Relaxed surfaces of GdRu2P2 (I4/mmm)

Miller indices refer to the conventional cell with roughly a = 4.0 Å, c = 9.7 Å. A slab's termination, or an adsorbate's site, needn't be the most stable one. Unless it was free, the lattice is the bulk crystal's, which may come from another functional.

A (001) slab (2 Gd, 4 P and 4 Ru atoms, net moment 0.3 μB), relaxed in RPBE with the first 6 atoms held:
10
Lattice="4.0771 0 0 0 4.0771 0 0 0 23.9676" pbc="T T F"
P 0 0 6.584
Ru 2.039 0 7.725
Ru 0 2.039 7.725
P 2.039 2.039 8.857
Gd 0 0 10.108
P 2.039 2.039 11.359
Ru 2.039 0 12.571
Ru 0 2.039 12.571
P 0 0 13.855
Gd 2.039 2.039 14.813

A (001) slab with H added as an adsorbate (4 Gd, 1 H, 8 P and 8 Ru atoms, net moment 0.3 μB), relaxed in RPBE with the first 12 atoms held:
21
Lattice="4.0771 4.0771 0 -4.0771 4.0771 0 0 0 23.9676" pbc="T T F"
P 0 0 6.584
P 0 4.077 6.584
Ru 0 2.039 7.725
Ru -2.039 4.077 7.725
Ru 2.039 4.077 7.725
Ru 0 6.116 7.725
P -2.039 2.039 8.857
P 2.039 2.039 8.857
Gd 0 0 10.108
Gd 0 4.077 10.108
P -2.039 2.039 11.359
P 2.039 2.039 11.359
Ru 0 2.039 12.546
Ru 2.039 4.077 12.518
Ru 0 6.116 12.546
Ru -2.039 4.077 12.581
P 0.062 4.077 13.831
P 4.015 4.077 13.831
Gd -2.039 2.234 14.894
Gd -2.039 5.92 14.894
H -2.039 4.077 16.246

A (001) slab with CH3 added as an adsorbate (1 C, 4 Gd, 3 H, 8 P and 8 Ru atoms, net moment 0.5 μB), relaxed in RPBE with the first 12 atoms held:
24
Lattice="4.0771 4.0771 0 -4.0771 4.0771 0 0 0 23.9676" pbc="T T F"
Gd -2.039 2.039 6.656
Gd 2.039 2.039 6.656
P 0 0 7.623
P 0 4.077 7.623
Ru 0 2.039 8.91
Ru -2.039 4.077 8.91
Ru 2.039 4.077 8.91
Ru 0 6.116 8.91
P -2.039 2.039 10.108
P 2.039 2.039 10.108
Gd 0 0 11.359
Gd 0 4.077 11.359
P -2.039 6.114 12.7
P 2.039 6.114 12.7
Ru 0 2.041 13.825
Ru -2.036 4.076 13.825
Ru 2.036 4.076 13.825
Ru 0 6.112 13.824
P 0 0.002 14.984
P 0 4.076 14.969
C 0 0.011 16.85
H -3.179 4.608 17.207
H 3.179 4.608 17.207
H 0 7.13 17.215

A (001) slab with CH3 added as an adsorbate (1 C, 4 Gd, 3 H, 8 P and 8 Ru atoms, net moment 0.7 μB), relaxed in RPBE with the first 12 atoms held:
24
Lattice="4.0771 4.0771 0 -4.0771 4.0771 0 0 0 23.9676" pbc="T T F"
P 0 0 6.584
P 0 4.077 6.584
Ru 0 2.039 7.725
Ru -2.039 4.077 7.725
Ru 2.039 4.077 7.725
Ru 0 6.116 7.725
P -2.039 2.039 8.857
P 2.039 2.039 8.857
Gd 0 0 10.108
Gd 0 4.077 10.108
P -2.039 2.039 11.359
P 2.039 2.039 11.359
Ru -0.002 2.039 12.54
Ru -2.039 4.075 12.541
Ru 2.038 4.079 12.541
Ru 0.001 6.116 12.541
P -0.001 0.001 13.845
P -0.001 4.076 13.845
Gd -2.039 2.039 14.761
Gd -2.032 6.116 14.939
C -2.002 6.116 17.391
H 1.567 2.919 17.83
H -2.511 5.235 17.83
H -0.984 6.116 17.829

A (001) slab with CH3 added as an adsorbate (1 C, 4 Gd, 3 H, 8 P and 8 Ru atoms, net moment 0.4 μB), relaxed in RPBE with the first 12 atoms held:
24
Lattice="4.0771 4.0771 0 -4.0771 4.0771 0 0 0 23.9676" pbc="T T F"
P 0 0 6.584
P 0 4.077 6.584
Ru 0 2.039 7.725
Ru -2.039 4.077 7.725
Ru 2.039 4.077 7.725
Ru 0 6.116 7.725
P -2.039 2.039 8.857
P 2.039 2.039 8.857
Gd 0 0 10.108
Gd 0 4.077 10.108
P -2.039 2.039 11.359
P 2.039 2.039 11.359
Ru 0 2.038 12.542
Ru 2.04 4.077 12.519
Ru 0 6.116 12.542
Ru -2.039 4.077 12.567
P 0.063 4.077 13.829
P 4.019 4.077 13.834
Gd -2.032 2.25 14.891
Gd -2.032 5.904 14.891
C -1.935 4.077 16.892
H -1.345 3.224 17.301
H -1.345 4.93 17.301
H -2.879 4.077 17.474
